Relaxed surfaces of Pb2ZrTiO6 (P4mm)

Miller indices refer to the conventional cell with roughly a = 5.7 Å, c = 4.4 Å. A slab's termination, or an adsorbate's site, needn't be the most stable one. Unless it was free, the lattice is the bulk crystal's, which may come from another functional.

A (110) slab (18 O, 6 Pb, 3 Ti and 3 Zr atoms), relaxed in r2SCAN:
30
Lattice="4.3654 0 0 0 7.9527 0 0 0 27.0593" pbc="T T F"
O 1.637 0.337 7.453
Pb 4.235 1.669 7.647
Zr 1.844 7.789 9.316
O 3.874 0.211 9.431
O 1.45 2.163 9.434
O 1.591 5.803 9.379
O 3.687 3.867 9.623
Ti 1.961 3.993 9.725
Pb 4.332 1.856 11.348
O 1.537 0.004 11.537
O 1.561 4.044 11.515
Pb 4.344 5.997 11.637
Ti 1.943 0.025 13.53
O 1.599 1.914 13.53
Zr 1.936 3.925 13.53
O 3.891 4.135 13.53
O 1.497 6.05 13.53
O 3.693 7.863 13.53
Pb 4.344 5.997 15.422
O 1.537 0.004 15.523
O 1.561 4.044 15.544
Pb 4.332 1.856 15.711
Ti 1.961 3.993 17.334
O 3.687 3.867 17.437
O 3.874 0.211 17.628
O 1.45 2.163 17.625
O 1.591 5.803 17.681
Zr 1.844 7.789 17.743
Pb 4.235 1.669 19.412
O 1.637 0.337 19.606

A (100) slab (36 O, 12 Pb, 6 Ti and 6 Zr atoms), relaxed in r2SCAN with the first 30 atoms held:
60
Lattice="7.1189 0 0 1.7651 6.8967 0 0 0 31.8701" pbc="T T F"
O 4.227 1.357 13.123
O 6.521 3.138 13.123
O 1.55 4.805 13.123
O 3.844 6.586 13.123
Ti 3.416 0.185 14.483
O 1.794 2.274 14.483
Pb 4.446 3.443 14.483
Ti 7.858 3.634 14.483
O 6.236 5.723 14.483
Pb 1.769 6.891 14.483
O 4.227 1.357 15.843
O 6.521 3.138 15.843
O 1.55 4.805 15.843
O 3.844 6.586 15.843
O 6.814 0.393 17.295
Pb 2.225 1.719 17.295
Zr 5.614 1.938 17.295
O 4.137 3.841 17.295
Pb 6.667 5.167 17.295
Zr 2.937 5.387 17.295
O 4.227 1.357 18.747
O 6.521 3.138 18.747
O 1.55 4.805 18.747
O 3.844 6.586 18.747
Ti 3.416 0.185 20.107
O 1.794 2.274 20.107
Pb 4.446 3.443 20.107
Ti 7.858 3.634 20.107
O 6.236 5.723 20.107
Pb 1.769 6.891 20.107
O 6.707 2.88 7.607
O 1.754 4.562 7.607
O 5.986 6.045 8.272
O 2.133 1.837 8.511
Pb 4.965 3.848 8.469
Pb 8.367 6.489 8.469
Ti 0.988 3.312 8.611
Ti 3.21 0.45 9.084
O 4.359 1.258 10.185
O 6.53 3.222 10.203
O 1.466 4.818 10.203
O 3.908 6.434 10.185
Zr 5.658 1.979 11.603
Zr 2.887 5.354 11.603
O 6.878 0.438 11.72
O 4.078 3.79 11.72
Pb 6.676 5.156 11.655
Pb 2.181 1.775 11.952
O 4.317 1.27 21.4
O 3.906 6.477 21.4
O 6.515 3.205 21.528
O 1.487 4.828 21.528
Pb 6.527 5.348 22.549
O 6.745 0.341 22.844
O 4.204 3.895 22.844
Zr 5.459 1.874 22.867
Zr 3.038 5.521 22.867
O 4.403 1.4 24.438
O 3.759 6.426 24.438
Pb 2.309 1.61 24.555

A (110) slab (30 O, 10 Pb, 5 Ti and 5 Zr atoms), relaxed in r2SCAN with the first 14 atoms held:
50
Lattice="4.3654 0 0 0 7.9527 0 0 0 35.0119" pbc="T T F"
O 1.52 0 15.453
Pb 0.007 1.988 15.518
Pb 0.007 5.964 15.518
O 1.52 3.976 15.583
Zr 1.912 0 17.506
O 3.868 0 17.506
O 1.52 2.053 17.506
Ti 1.948 3.976 17.506
O 3.669 3.976 17.506
O 1.52 5.899 17.506
O 1.52 3.976 19.429
Pb 0.007 1.988 19.494
Pb 0.007 5.964 19.494
O 1.52 0 19.559
O 1.613 0.322 7.434
Pb 4.228 1.672 7.633
Zr 1.836 7.812 9.303
O 3.861 0.214 9.412
O 1.444 2.176 9.394
O 1.568 5.821 9.45
O 3.678 3.893 9.631
Ti 1.951 3.992 9.737
Pb 4.318 1.892 11.374
O 1.52 0.034 11.515
O 1.555 3.984 11.527
Pb 4.356 6 11.591
Ti 1.939 0.021 13.472
O 3.891 4.042 13.547
O 1.513 6.043 13.489
O 3.683 7.925 13.455
O 1.548 1.922 13.553
Zr 1.932 3.96 13.564
Zr 1.932 3.96 21.448
Ti 1.939 0.021 21.54
O 1.548 1.922 21.459
O 3.891 4.042 21.465
O 1.513 6.043 21.523
O 3.683 7.925 21.557
Pb 4.356 6 23.421
O 1.52 0.034 23.497
O 1.555 3.984 23.485
Pb 4.318 1.892 23.638
Ti 1.951 3.992 25.275
O 3.678 3.893 25.381
O 3.861 0.214 25.6
O 1.444 2.176 25.618
O 1.568 5.821 25.562
Zr 1.836 7.812 25.709
Pb 4.228 1.672 27.379
O 1.613 0.322 27.578
